Relaxed surfaces of Li9Mn7O16 (P-1)

Miller indices refer to the conventional cell with roughly a = 5.4 Å, b = 6.5 Å, c = 8.7 Å, alpha = 97.3°, beta = 93.7°, gamma = 95.0°. A slab's termination, or an adsorbate's site, needn't be the most stable one. Unless it was free, the lattice is the bulk crystal's, which may come from another functional.

A (211) slab (36 Li, 28 Mn and 64 O atoms, net moment 16 μB), relaxed in r2SCAN+U with the first 32 atoms held:
128
Lattice="11.2524 0 0 -2.7916 11.4162 0 0 0 21.5009" pbc="T T F"
O 5.629 3.04 6.137
O 2.764 3.067 6.135
O 8.503 3.072 6.131
Mn 4.223 4.324 6.114
Mn 7.037 4.317 6.11
O 0.004 5.594 6.111
O 2.757 5.598 6.085
O 5.643 5.599 6.092
O 8.5 5.614 6.089
Li -1.394 7.295 6.122
Li 1.423 7.307 6.118
O 0.014 11.339 6.144
O 8.464 11.353 6.144
Li 1.416 1.43 6.217
O 0 3.087 6.205
Li 7.005 7.333 6.243
O -0.012 8.708 6.202
O 2.722 8.681 6.225
O 5.73 8.722 6.214
O 8.474 8.733 6.181
Mn -1.394 10.024 6.152
Mn 1.465 9.983 6.224
Mn 7.006 10.007 6.211
Li 7.007 1.329 6.286
Li 4.212 1.443 6.267
Li 9.855 1.451 6.28
Mn 1.41 4.339 6.303
Mn 9.858 4.342 6.296
Li 4.246 7.543 6.252
Li 4.231 9.965 6.375
O 8.497 0.016 6.494
O 2.765 11.41 6.485
O 1.466 4.407 8.119
O 9.803 4.407 8.112
O 4.202 1.377 8.326
O 7.03 1.356 8.327
O 4.212 4.482 8.335
Mn 2.815 5.814 8.348
Mn 5.63 5.784 8.318
O 4.241 7.1 8.307
O 7.042 7.083 8.322
Li 2.796 8.611 8.327
Li 5.639 8.627 8.3
Mn -0.003 0.042 8.417
Mn 2.825 0.04 8.39
Mn 5.615 0.076 8.385
Mn 8.404 0.068 8.398
Li 0.007 3.041 8.403
Li 2.876 2.962 8.379
Li 8.358 2.955 8.427
O 7.04 4.468 8.354
Li 0.008 5.834 8.412
Mn 8.46 5.794 8.363
Li 0 8.514 8.394
Li 8.469 8.605 8.404
O -1.397 10.179 8.412
O 1.433 10.179 8.439
O 9.834 1.411 8.529
Li 5.643 2.948 8.454
O 4.247 10.227 8.478
O 7.035 10.193 8.45
O 1.399 1.4 8.578
O -1.471 7.12 8.603
O 1.479 7.12 8.61
O 5.552 0.164 10.31
O 8.52 0.199 10.375
Li 6.992 1.555 10.504
Mn 9.787 1.564 10.498
O 0.002 2.851 10.468
O 2.748 2.855 10.522
O 5.528 2.893 10.543
O 8.549 2.9 10.462
Li 6.974 4.274 10.538
O 0.004 8.482 10.473
O 2.812 8.511 10.5
O 5.635 8.526 10.545
O 8.452 8.515 10.508
O -0.004 0.276 10.591
O 2.76 0.254 10.62
Mn 1.41 1.541 10.57
Mn 4.261 1.538 10.579
Li 4.26 4.373 10.576
O 0.004 5.911 10.601
O 2.803 5.888 10.594
O 5.621 5.907 10.621
O 8.456 5.893 10.595
Mn -1.402 7.216 10.569
Mn 1.411 7.22 10.565
Mn 4.226 7.224 10.598
Mn 7.029 7.213 10.609
Li 7.001 10.043 10.578
Li 1.463 10.071 10.646
Li 4.19 10.144 10.56
Li 1.414 4.441 10.706
Li 9.821 4.425 10.688
Li -1.355 10.038 10.698
O 9.805 1.64 12.44
O 1.368 1.673 12.499
O -1.467 7.288 12.463
O 1.482 7.301 12.462
Li 8.348 0.048 12.602
Li 0.022 8.731 12.598
Li 8.431 11.37 12.61
Mn -0.031 3.007 12.687
Mn 5.626 2.974 12.747
Mn 8.376 2.973 12.671
Li 2.85 5.834 12.712
Li 8.415 5.803 12.691
Li 0.004 5.921 12.667
Mn 2.789 8.724 12.729
O -1.483 10.01 12.7
O 1.525 10.035 12.674
O 4.246 9.996 12.732
O 7.026 9.988 12.742
Li 0.039 11.224 12.706
Li 5.629 0.048 12.807
O 4.201 1.68 12.817
O 7.021 1.665 12.774
Mn 2.832 2.994 12.762
O 1.375 4.244 12.806
O 9.828 4.239 12.785
O 4.195 4.268 12.826
O 7.025 4.269 12.753
Li 5.636 5.813 12.769
O 4.23 7.383 12.832
O 7.036 7.376 12.84
Mn 5.633 8.699 12.825
Mn 8.491 8.707 12.752

A (211) slab with O2H added as an adsorbate (1 H, 36 Li, 28 Mn and 66 O atoms, net moment 15 μB), relaxed in r2SCAN+U with the first 32 atoms held:
131
Lattice="11.2524 0 0 -2.7916 11.4162 0 0 0 21.5009" pbc="T T F"
O 5.629 3.04 6.137
O 2.764 3.067 6.135
O 8.503 3.072 6.131
Mn 4.223 4.324 6.114
Mn 7.037 4.317 6.11
O 0.004 5.594 6.111
O 2.757 5.598 6.085
O 5.643 5.599 6.092
O 8.5 5.614 6.089
Li -1.394 7.295 6.122
Li 1.423 7.307 6.118
O 0.014 11.339 6.144
O 8.464 11.353 6.144
Li 1.416 1.43 6.217
O 0 3.087 6.205
Li 7.005 7.333 6.243
O -0.012 8.708 6.202
O 2.722 8.681 6.225
O 5.73 8.722 6.214
O 8.474 8.733 6.181
Mn -1.394 10.024 6.152
Mn 1.465 9.983 6.224
Mn 7.006 10.007 6.211
Li 7.007 1.329 6.286
Li 4.212 1.443 6.267
Li 9.855 1.451 6.28
Mn 1.41 4.339 6.303
Mn 9.858 4.342 6.296
Li 4.246 7.543 6.252
Li 4.231 9.965 6.375
O 8.497 0.016 6.494
O 2.765 11.41 6.485
O 1.464 4.403 8.12
O 9.802 4.387 8.118
Li 5.64 2.907 8.201
Li 8.395 2.89 8.208
O 7.027 1.393 8.345
Li 0.016 2.942 8.273
Mn 5.635 5.767 8.336
O 4.246 7.083 8.325
O 7.045 7.062 8.337
Li 2.799 8.631 8.342
Li 5.641 8.65 8.301
Mn -0.004 0.089 8.384
Mn 2.797 0.078 8.379
Mn 5.616 0.084 8.393
Mn 8.434 0.092 8.396
O 1.392 1.413 8.351
O 4.222 1.416 8.352
O 9.834 1.433 8.375
Li 2.829 2.922 8.374
O 7.048 4.433 8.381
O 4.225 4.458 8.359
Li 0.014 5.819 8.444
Mn 2.817 5.8 8.366
Mn 8.466 5.78 8.381
Li -0.002 8.542 8.407
Li 8.48 8.631 8.415
O -1.397 10.195 8.422
O 1.43 10.208 8.45
O 4.24 10.244 8.487
O 7.037 10.209 8.456
O -1.469 7.11 8.619
O 1.488 7.113 8.629
O 5.552 0.195 10.34
O 8.51 0.196 10.357
Li 7.024 1.487 10.509
O 0.009 8.475 10.485
O 2.817 8.512 10.517
O 8.457 8.513 10.525
O -0.006 0.247 10.644
O 2.796 0.227 10.644
Mn 4.221 1.507 10.607
Mn 9.834 1.519 10.628
O 2.809 2.85 10.624
Li 4.182 4.379 10.6
Li 7.02 4.351 10.553
O 0.011 5.91 10.623
O 2.813 5.884 10.618
O 5.627 5.902 10.637
O 8.459 5.885 10.615
Mn -1.397 7.215 10.581
Mn 1.419 7.219 10.577
Mn 4.233 7.229 10.605
Mn 7.035 7.218 10.619
O 5.642 8.529 10.566
Li 7.025 10.087 10.583
Li 4.246 10.173 10.563
Mn 1.403 1.539 10.691
Li -1.379 10.078 10.709
Li 1.438 10.093 10.656
O -0.006 2.875 10.835
O 5.557 2.913 10.827
O 8.49 2.919 10.814
Li 1.406 4.394 10.812
Li 9.904 4.428 10.802
O -1.459 7.286 12.478
O 1.489 7.306 12.479
Mn 5.627 2.981 12.636
Mn 8.418 2.977 12.626
Li 0.027 8.731 12.606
Li 8.432 5.837 12.717
Li 2.85 5.855 12.702
Li 0.03 5.952 12.683
Mn 2.797 8.729 12.748
O -1.474 9.998 12.737
O 1.53 10.036 12.705
Li 5.628 0.023 12.834
Li 8.424 0.03 12.825
O 7.025 1.722 12.818
O 7.03 4.236 12.753
O 9.79 4.235 12.811
O 1.389 4.267 12.823
Li 5.625 5.846 12.783
O 4.234 7.379 12.846
Mn 5.641 8.697 12.848
Mn 8.496 8.707 12.774
O 4.258 10.003 12.786
O 7.034 9.985 12.806
Li 0.015 11.201 12.792
Li -2.772 11.403 12.816
O 1.388 1.699 12.879
O 4.284 1.711 12.896
O 9.774 1.707 12.865
Mn 0.001 2.993 12.949
Mn 2.815 2.978 12.927
O 4.262 4.246 12.875
O 7.04 7.366 12.855
O -0.007 3.014 14.809
O 1.303 3.087 15.356
H 1.386 4.038 15.518

A (211) slab with OH added as an adsorbate (1 H, 36 Li, 28 Mn and 65 O atoms, net moment 17 μB), relaxed in r2SCAN+U with the first 32 atoms held:
130
Lattice="11.2524 0 0 -2.7916 11.4162 0 0 0 21.5009" pbc="T T F"
O 5.629 3.04 6.137
O 2.764 3.067 6.135
O 8.503 3.072 6.131
Mn 4.223 4.324 6.114
Mn 7.037 4.317 6.11
O 0.004 5.594 6.111
O 2.757 5.598 6.085
O 5.643 5.599 6.092
O 8.5 5.614 6.089
Li -1.394 7.295 6.122
Li 1.423 7.307 6.118
O 0.014 11.339 6.144
O 8.464 11.353 6.144
Li 1.416 1.43 6.217
O 0 3.087 6.205
Li 7.005 7.333 6.243
O -0.012 8.708 6.202
O 2.722 8.681 6.225
O 5.73 8.722 6.214
O 8.474 8.733 6.181
Mn -1.394 10.024 6.152
Mn 1.465 9.983 6.224
Mn 7.006 10.007 6.211
Li 7.007 1.329 6.286
Li 4.212 1.443 6.267
Li 9.855 1.451 6.28
Mn 1.41 4.339 6.303
Mn 9.858 4.342 6.296
Li 4.246 7.543 6.252
Li 4.231 9.965 6.375
O 8.497 0.016 6.494
O 2.765 11.41 6.485
O 1.472 4.4 8.119
O 9.799 4.392 8.117
Li 2.838 2.904 8.228
Li 5.64 2.911 8.224
Li 8.395 2.891 8.195
O 7.028 1.393 8.346
Mn 5.633 5.763 8.34
O 4.247 7.081 8.324
O 7.043 7.062 8.336
Li 2.799 8.63 8.341
Li 5.64 8.644 8.3
Mn 0.001 0.093 8.378
Mn 2.802 0.077 8.382
Mn 5.616 0.087 8.394
Mn 8.433 0.09 8.395
O 1.412 1.415 8.359
O 4.217 1.424 8.363
O 9.829 1.423 8.361
Li 0.021 2.971 8.391
O 7.048 4.432 8.381
O 4.22 4.45 8.357
Li 0.015 5.821 8.441
Mn 2.819 5.798 8.369
Mn 8.465 5.783 8.378
Li -0.001 8.538 8.406
Li 8.48 8.632 8.415
O -1.398 10.197 8.422
O 1.432 10.208 8.45
O 4.237 10.244 8.486
O 7.039 10.211 8.455
O -1.468 7.112 8.618
O 1.488 7.112 8.627
O 5.551 0.193 10.335
O 8.512 0.201 10.361
Li 7.029 1.488 10.508
O 0.009 8.479 10.482
O 2.818 8.514 10.514
O 8.457 8.515 10.523
O 0 0.247 10.643
Mn 4.228 1.502 10.644
Mn 9.843 1.533 10.586
O 0 2.872 10.61
Li 7.027 4.354 10.552
O 0.011 5.914 10.627
O 2.811 5.888 10.611
O 5.63 5.904 10.632
O 8.462 5.887 10.614
Mn -1.396 7.218 10.58
Mn 1.42 7.221 10.576
Mn 4.232 7.228 10.605
Mn 7.036 7.22 10.616
O 5.641 8.531 10.563
Li 7.022 10.087 10.576
Li 4.246 10.171 10.56
O 2.798 0.233 10.652
Mn 1.399 1.542 10.69
Li 4.187 4.392 10.666
Li -1.379 10.074 10.698
Li 1.443 10.089 10.651
O 5.576 2.901 10.806
O 8.504 2.93 10.822
Li 1.409 4.4 10.812
Li 9.911 4.43 10.781
O 2.813 2.856 10.86
O -1.459 7.292 12.477
O 1.49 7.312 12.475
Mn 5.63 2.983 12.618
Mn 8.421 2.978 12.63
Li 0.028 8.736 12.605
O 7.03 4.237 12.744
Li 2.837 5.846 12.744
Li 8.435 5.836 12.712
Li 0.034 5.972 12.694
Mn 2.799 8.731 12.743
O -1.476 10.003 12.732
O 1.532 10.041 12.703
Li 5.635 0.021 12.843
Li 8.421 0.039 12.776
O 7.032 1.722 12.811
O 4.261 4.246 12.771
O 1.409 4.269 12.803
O 9.785 4.252 12.848
Li 5.623 5.852 12.788
O 4.236 7.383 12.84
Mn 5.641 8.7 12.843
Mn 8.496 8.708 12.768
O 4.259 10.006 12.777
O 7.034 9.987 12.797
Li 0.016 11.202 12.756
Li 8.46 11.389 12.773
O 1.399 1.712 12.922
O 4.286 1.709 12.854
O 9.784 1.711 12.888
Mn -0.011 3.007 12.913
O 7.04 7.369 12.852
Mn 2.814 2.99 12.965
O 2.855 3.076 14.78
H 2.577 2.218 15.12

A (211) slab with O added as an adsorbate (36 Li, 28 Mn and 65 O atoms, net moment 16 μB), relaxed in r2SCAN+U with the first 32 atoms held:
129
Lattice="11.2524 0 0 -2.7916 11.4162 0 0 0 21.5009" pbc="T T F"
O 5.629 3.04 6.137
O 2.764 3.067 6.135
O 8.503 3.072 6.131
Mn 4.223 4.324 6.114
Mn 7.037 4.317 6.11
O 0.004 5.594 6.111
O 2.757 5.598 6.085
O 5.643 5.599 6.092
O 8.5 5.614 6.089
Li -1.394 7.295 6.122
Li 1.423 7.307 6.118
O 0.014 11.339 6.144
O 8.464 11.353 6.144
Li 1.416 1.43 6.217
O 0 3.087 6.205
Li 7.005 7.333 6.243
O -0.012 8.708 6.202
O 2.722 8.681 6.225
O 5.73 8.722 6.214
O 8.474 8.733 6.181
Mn -1.394 10.024 6.152
Mn 1.465 9.983 6.224
Mn 7.006 10.007 6.211
Li 7.007 1.329 6.286
Li 4.212 1.443 6.267
Li 9.855 1.451 6.28
Mn 1.41 4.339 6.303
Mn 9.858 4.342 6.296
Li 4.246 7.543 6.252
Li 4.231 9.965 6.375
O 8.497 0.016 6.494
O 2.765 11.41 6.485
O 1.469 4.408 8.117
O 9.797 4.393 8.117
Li 5.644 2.919 8.229
Li 8.389 2.896 8.203
O 4.217 1.406 8.345
O 7.029 1.388 8.342
Mn 5.634 5.77 8.337
O 4.248 7.088 8.317
O 7.043 7.066 8.332
Li 2.804 8.625 8.343
Li 5.636 8.638 8.303
Mn -0.013 0.076 8.397
Mn 2.816 0.062 8.401
Mn 5.619 0.082 8.39
Mn 8.429 0.085 8.391
O 9.833 1.411 8.352
Li 0.003 3.005 8.411
Li 2.858 2.954 8.408
O 7.048 4.437 8.375
O 4.225 4.461 8.351
Li 0.015 5.829 8.438
Mn 2.819 5.808 8.361
Mn 8.464 5.786 8.375
Li 0.002 8.526 8.402
Li 8.475 8.621 8.415
O -1.397 10.201 8.416
O 1.433 10.198 8.446
O 4.239 10.239 8.485
O 7.036 10.199 8.45
O 1.403 1.421 8.576
O -1.471 7.116 8.609
O 1.488 7.119 8.617
O 5.546 0.189 10.328
O 8.518 0.196 10.354
Li 7.028 1.485 10.515
O 0.014 2.863 10.523
Li 7.026 4.357 10.548
O 0.009 8.484 10.476
O 2.817 8.516 10.51
O 8.454 8.518 10.517
O 0.019 0.265 10.624
O 2.772 0.255 10.633
Mn 4.228 1.514 10.612
Mn 9.838 1.535 10.571
Mn 1.405 1.561 10.622
O 2.796 2.839 10.581
Li 4.188 4.397 10.646
O 0.007 5.919 10.609
O 2.812 5.891 10.6
O 5.628 5.904 10.631
O 8.461 5.891 10.607
Mn -1.396 7.222 10.577
Mn 1.418 7.223 10.572
Mn 4.23 7.228 10.611
Mn 7.034 7.219 10.62
O 5.639 8.529 10.558
Li 7.001 10.063 10.587
Li 4.237 10.168 10.569
Li -1.371 10.067 10.717
Li 1.458 10.077 10.669
O 5.572 2.915 10.763
O 8.516 2.938 10.788
Li 1.431 4.403 10.777
Li 9.903 4.449 10.764
O 1.378 1.66 12.51
O -1.459 7.292 12.47
O 1.487 7.309 12.467
Mn 5.631 2.968 12.588
Mn 8.429 2.98 12.608
Li 0.024 8.736 12.613
O 7.042 4.232 12.727
O 1.398 4.269 12.735
Li 2.808 5.809 12.748
Li 8.436 5.835 12.716
Li 0.046 5.94 12.686
Mn 2.794 8.727 12.749
O -1.479 10.004 12.723
O 1.525 10.037 12.694
Li 8.461 11.393 12.721
Li 8.417 0.04 12.775
O 4.315 1.691 12.79
O 7.051 1.717 12.763
O 9.802 1.71 12.836
O 4.256 4.221 12.793
O 9.807 4.249 12.824
Li 5.617 5.839 12.802
O 4.233 7.381 12.839
O 7.039 7.37 12.85
Mn 5.637 8.699 12.846
Mn 8.495 8.709 12.768
O 4.254 10.003 12.774
O 7.03 9.989 12.771
Li 0.013 11.225 12.817
Li 5.614 0.027 12.861
Mn 0.007 3.008 12.853
Mn 2.824 2.977 13.007
O 2.552 2.748 14.617

A (211) slab with O added as an adsorbate (36 Li, 28 Mn and 65 O atoms, net moment 18 μB), relaxed in r2SCAN+U with the first 32 atoms held:
129
Lattice="11.2524 0 0 -2.7916 11.4162 0 0 0 21.5009" pbc="T T F"
O 5.629 3.04 6.137
O 2.764 3.067 6.135
O 8.503 3.072 6.131
Mn 4.223 4.324 6.114
Mn 7.037 4.317 6.11
O 0.004 5.594 6.111
O 2.757 5.598 6.085
O 5.643 5.599 6.092
O 8.5 5.614 6.089
Li -1.394 7.295 6.122
Li 1.423 7.307 6.118
O 0.014 11.339 6.144
O 8.464 11.353 6.144
Li 1.416 1.43 6.217
O 0 3.087 6.205
Li 7.005 7.333 6.243
O -0.012 8.708 6.202
O 2.722 8.681 6.225
O 5.73 8.722 6.214
O 8.474 8.733 6.181
Mn -1.394 10.024 6.152
Mn 1.465 9.983 6.224
Mn 7.006 10.007 6.211
Li 7.007 1.329 6.286
Li 4.212 1.443 6.267
Li 9.855 1.451 6.28
Mn 1.41 4.339 6.303
Mn 9.858 4.342 6.296
Li 4.246 7.543 6.252
Li 4.231 9.965 6.375
O 8.497 0.016 6.494
O 2.765 11.41 6.485
O 1.472 4.401 8.119
O 9.799 4.392 8.117
Li 2.837 2.906 8.242
Li 5.641 2.908 8.221
Li 8.396 2.89 8.194
O 7.028 1.393 8.345
Mn 5.633 5.763 8.34
O 4.247 7.08 8.325
O 7.043 7.061 8.337
Li 2.799 8.631 8.342
Li 5.64 8.646 8.302
Mn 0.001 0.093 8.378
Mn 2.801 0.077 8.382
Mn 5.616 0.087 8.393
Mn 8.433 0.09 8.394
O 1.411 1.414 8.357
O 4.218 1.424 8.361
O 9.829 1.424 8.361
Li 0.02 2.97 8.39
O 7.048 4.432 8.381
O 4.22 4.45 8.355
Li 0.014 5.821 8.44
Mn 2.818 5.798 8.369
Mn 8.465 5.782 8.378
Li -0.001 8.54 8.406
Li 8.48 8.633 8.416
O -1.398 10.197 8.422
O 1.432 10.208 8.45
O 4.237 10.244 8.487
O 7.039 10.211 8.456
O -1.468 7.111 8.62
O 1.487 7.112 8.628
O 5.552 0.194 10.332
O 8.513 0.202 10.361
Li 7.03 1.488 10.503
O 0.008 8.479 10.484
O 2.817 8.514 10.515
O 8.457 8.515 10.524
O 0 0.249 10.643
O 2.799 0.232 10.65
Mn 4.226 1.502 10.641
Mn 9.845 1.534 10.586
O -0.001 2.875 10.612
Li 7.027 4.354 10.55
O 0.011 5.913 10.631
O 2.81 5.888 10.614
O 5.629 5.903 10.636
O 8.461 5.887 10.615
Mn -1.396 7.218 10.581
Mn 1.419 7.222 10.576
Mn 4.232 7.229 10.606
Mn 7.035 7.22 10.616
O 5.641 8.531 10.563
Li 7.024 10.089 10.577
Li 4.243 10.173 10.562
Mn 1.403 1.545 10.688
Li 4.178 4.383 10.662
Li -1.376 10.079 10.703
Li 1.44 10.094 10.657
O 2.814 2.854 10.846
O 5.575 2.904 10.806
O 8.504 2.931 10.823
Li 1.415 4.392 10.817
Li 9.912 4.43 10.781
O -1.459 7.292 12.479
O 1.488 7.312 12.477
Mn 5.633 2.98 12.617
Mn 8.422 2.98 12.633
Li 0.026 8.739 12.606
O 7.029 4.237 12.747
Li 8.435 5.838 12.713
Li 2.832 5.852 12.724
Li 0.029 5.98 12.695
Mn 2.797 8.731 12.747
O -1.478 10.004 12.732
O 1.531 10.041 12.708
Li 8.424 0.036 12.778
O 7.031 1.724 12.814
O 4.254 4.242 12.782
O 1.42 4.266 12.824
Li 5.629 5.859 12.783
O 4.235 7.381 12.841
Mn 5.64 8.7 12.845
Mn 8.496 8.709 12.769
O 4.259 10.006 12.781
O 7.033 9.988 12.795
Li 0.012 11.203 12.793
Li 8.46 11.389 12.775
Li 5.637 0.016 12.866
O 1.401 1.712 12.905
O 4.288 1.712 12.858
O 9.783 1.711 12.887
Mn -0.011 3.004 12.913
O 9.787 4.252 12.851
O 7.04 7.369 12.852
Mn 2.816 2.985 13.004
O 2.843 3.025 14.725

A (211) slab with O2H added as an adsorbate (1 H, 36 Li, 28 Mn and 66 O atoms, net moment 17 μB), relaxed in r2SCAN+U with the first 32 atoms held:
131
Lattice="11.2524 0 0 -2.7916 11.4162 0 0 0 21.5009" pbc="T T F"
O 5.629 3.04 6.137
O 2.764 3.067 6.135
O 8.503 3.072 6.131
Mn 4.223 4.324 6.114
Mn 7.037 4.317 6.11
O 0.004 5.594 6.111
O 2.757 5.598 6.085
O 5.643 5.599 6.092
O 8.5 5.614 6.089
Li -1.394 7.295 6.122
Li 1.423 7.307 6.118
O 0.014 11.339 6.144
O 8.464 11.353 6.144
Li 1.416 1.43 6.217
O 0 3.087 6.205
Li 7.005 7.333 6.243
O -0.012 8.708 6.202
O 2.722 8.681 6.225
O 5.73 8.722 6.214
O 8.474 8.733 6.181
Mn -1.394 10.024 6.152
Mn 1.465 9.983 6.224
Mn 7.006 10.007 6.211
Li 7.007 1.329 6.286
Li 4.212 1.443 6.267
Li 9.855 1.451 6.28
Mn 1.41 4.339 6.303
Mn 9.858 4.342 6.296
Li 4.246 7.543 6.252
Li 4.231 9.965 6.375
O 8.497 0.016 6.494
O 2.765 11.41 6.485
O 1.471 4.4 8.119
O 9.799 4.391 8.117
Li 2.835 2.904 8.238
Li 5.642 2.908 8.217
Li 8.397 2.889 8.191
O 7.028 1.393 8.344
Mn 5.634 5.762 8.339
O 4.247 7.08 8.326
O 7.043 7.061 8.338
Li 2.797 8.631 8.341
Li 5.641 8.647 8.299
Mn 0.001 0.092 8.379
Mn 2.801 0.076 8.383
Mn 5.617 0.085 8.392
Mn 8.433 0.091 8.395
O 1.41 1.415 8.359
O 4.218 1.425 8.361
O 9.829 1.425 8.363
Li 0.019 2.97 8.39
O 4.221 4.45 8.359
O 7.048 4.431 8.382
Li 0.014 5.82 8.443
Mn 2.818 5.798 8.37
Mn 8.466 5.781 8.38
Li -0.001 8.54 8.407
Li 8.482 8.634 8.416
O -1.399 10.196 8.42
O 1.432 10.207 8.448
O 4.238 10.243 8.486
O 7.039 10.211 8.456
O -1.468 7.11 8.622
O 1.487 7.111 8.629
O 5.553 0.19 10.33
O 8.512 0.202 10.363
Li 7.029 1.487 10.511
O 0.008 8.478 10.485
O 2.816 8.514 10.517
O 8.459 8.516 10.525
O -0.002 0.247 10.645
O 2.796 0.234 10.642
Mn 4.233 1.501 10.63
Mn 9.842 1.534 10.591
O -0.002 2.873 10.62
Li 7.025 4.345 10.553
O 0.011 5.912 10.634
O 2.809 5.889 10.613
O 5.632 5.906 10.633
O 8.461 5.886 10.617
Mn -1.396 7.217 10.584
Mn 1.418 7.221 10.577
Mn 4.231 7.23 10.603
Mn 7.037 7.223 10.613
O 5.641 8.531 10.564
Li 7.025 10.09 10.579
Li 4.245 10.172 10.56
Mn 1.398 1.54 10.692
Li 4.193 4.388 10.66
Li -1.373 10.081 10.709
Li 1.437 10.094 10.66
O 2.805 2.862 10.839
O 5.585 2.9 10.821
O 8.502 2.931 10.834
Li 1.402 4.398 10.821
Li 9.906 4.428 10.793
O -1.459 7.292 12.481
O 1.489 7.311 12.479
Mn 5.627 2.972 12.645
Mn 8.419 2.977 12.643
Li 0.027 8.741 12.607
O 4.251 4.256 12.735
Li 2.828 5.839 12.717
Li 5.631 5.849 12.734
Li 8.433 5.836 12.717
Li 0.03 5.977 12.701
Mn 2.797 8.729 12.749
O -1.476 10.003 12.737
O 1.532 10.039 12.709
Li 8.424 0.036 12.786
O 4.279 1.691 12.803
O 7.03 1.719 12.828
O 7.025 4.233 12.771
O 4.236 7.378 12.845
Mn 5.641 8.698 12.846
Mn 8.497 8.708 12.772
O 4.258 10.003 12.784
O 7.034 9.986 12.8
Li 0.015 11.215 12.82
Li -2.787 11.393 12.786
Li 5.634 0.02 12.864
O 1.403 1.718 12.924
O 9.78 1.707 12.891
Mn -0.01 3.001 12.92
Mn 2.841 2.977 12.924
O 1.422 4.257 12.854
O 9.784 4.25 12.858
O 7.041 7.367 12.853
O 3.017 3.003 14.785
O 4.384 3.075 15.18
H 4.475 4.025 15.343

A (211) slab with O2H added as an adsorbate (1 H, 36 Li, 28 Mn and 66 O atoms, net moment 17 μB), relaxed in r2SCAN+U with the first 32 atoms held:
131
Lattice="11.2524 0 0 -2.7916 11.4162 0 0 0 21.5009" pbc="T T F"
O 5.629 3.04 6.137
O 2.764 3.067 6.135
O 8.503 3.072 6.131
Mn 4.223 4.324 6.114
Mn 7.037 4.317 6.11
O 0.004 5.594 6.111
O 2.757 5.598 6.085
O 5.643 5.599 6.092
O 8.5 5.614 6.089
Li -1.394 7.295 6.122
Li 1.423 7.307 6.118
O 0.014 11.339 6.144
O 8.464 11.353 6.144
Li 1.416 1.43 6.217
O 0 3.087 6.205
Li 7.005 7.333 6.243
O -0.012 8.708 6.202
O 2.722 8.681 6.225
O 5.73 8.722 6.214
O 8.474 8.733 6.181
Mn -1.394 10.024 6.152
Mn 1.465 9.983 6.224
Mn 7.006 10.007 6.211
Li 7.007 1.329 6.286
Li 4.212 1.443 6.267
Li 9.855 1.451 6.28
Mn 1.41 4.339 6.303
Mn 9.858 4.342 6.296
Li 4.246 7.543 6.252
Li 4.231 9.965 6.375
O 8.497 0.016 6.494
O 2.765 11.41 6.485
O 1.472 4.399 8.119
O 9.799 4.392 8.117
Li 2.836 2.903 8.234
Li 5.642 2.908 8.22
Li 8.397 2.889 8.194
O 7.028 1.393 8.345
Mn 5.632 5.762 8.342
O 4.246 7.079 8.327
O 7.042 7.06 8.339
Li 2.796 8.63 8.346
Li 5.639 8.646 8.304
Mn 0 0.092 8.377
Mn 2.8 0.076 8.382
Mn 5.616 0.085 8.393
Mn 8.433 0.09 8.395
O 1.411 1.414 8.356
O 4.218 1.424 8.361
O 9.829 1.423 8.362
Li 0.021 2.971 8.393
O 4.22 4.448 8.357
O 7.048 4.43 8.383
Li 0.012 5.82 8.443
Mn 2.818 5.796 8.372
Mn 8.465 5.782 8.379
Li -0.003 8.54 8.41
Li 8.48 8.634 8.419
O -1.4 10.196 8.419
O 1.431 10.206 8.447
O 4.237 10.242 8.486
O 7.038 10.21 8.455
O -1.471 7.111 8.621
O 1.486 7.11 8.63
O 5.551 0.189 10.329
O 8.51 0.2 10.36
Li 7.027 1.487 10.51
Li 7.021 4.345 10.544
O 0.007 8.477 10.486
O 2.816 8.511 10.52
O 8.455 8.514 10.526
O -0.003 0.248 10.642
O 2.796 0.233 10.641
Mn 4.23 1.5 10.634
Mn 9.839 1.533 10.59
O -0.006 2.874 10.613
O 0.007 5.911 10.634
O 2.807 5.885 10.618
O 5.628 5.901 10.64
O 8.457 5.886 10.619
Mn -1.399 7.218 10.585
Mn 1.416 7.218 10.58
Mn 4.23 7.226 10.609
Mn 7.034 7.22 10.619
O 5.639 8.528 10.566
Li 7.024 10.092 10.583
Li 4.244 10.174 10.564
Mn 1.396 1.541 10.692
Li 4.186 4.384 10.665
Li -1.375 10.081 10.71
Li 1.434 10.091 10.661
O 2.805 2.86 10.844
O 5.575 2.9 10.821
O 8.497 2.93 10.831
Li 1.396 4.395 10.814
Li 9.902 4.429 10.79
O -1.461 7.292 12.481
O 1.486 7.307 12.481
Mn 5.624 2.968 12.64
Mn 8.413 2.975 12.64
Li 0.023 8.74 12.61
Li 2.816 5.833 12.726
Li 8.436 5.84 12.72
Li 0.021 5.974 12.699
Mn 2.797 8.728 12.746
O -1.477 10.004 12.737
O 1.53 10.037 12.708
Li 8.425 0.036 12.791
O 4.274 1.691 12.822
O 7.027 1.715 12.822
O 4.251 4.242 12.761
O 7.017 4.227 12.78
O 1.416 4.255 12.843
Li 5.624 5.847 12.765
Mn 5.64 8.7 12.845
Mn 8.494 8.71 12.774
O 4.256 10.003 12.779
O 7.032 9.988 12.798
Li 0.017 11.212 12.824
Li -2.779 11.398 12.788
Li 5.63 0.018 12.862
O 1.388 1.715 12.913
O 9.774 1.707 12.889
Mn -0.019 3 12.915
Mn 2.827 2.974 12.934
O 9.779 4.251 12.854
O 4.234 7.375 12.851
O 7.037 7.367 12.858
O 2.903 2.996 14.796
O 4.234 3.119 15.288
H 4.271 4.069 15.477
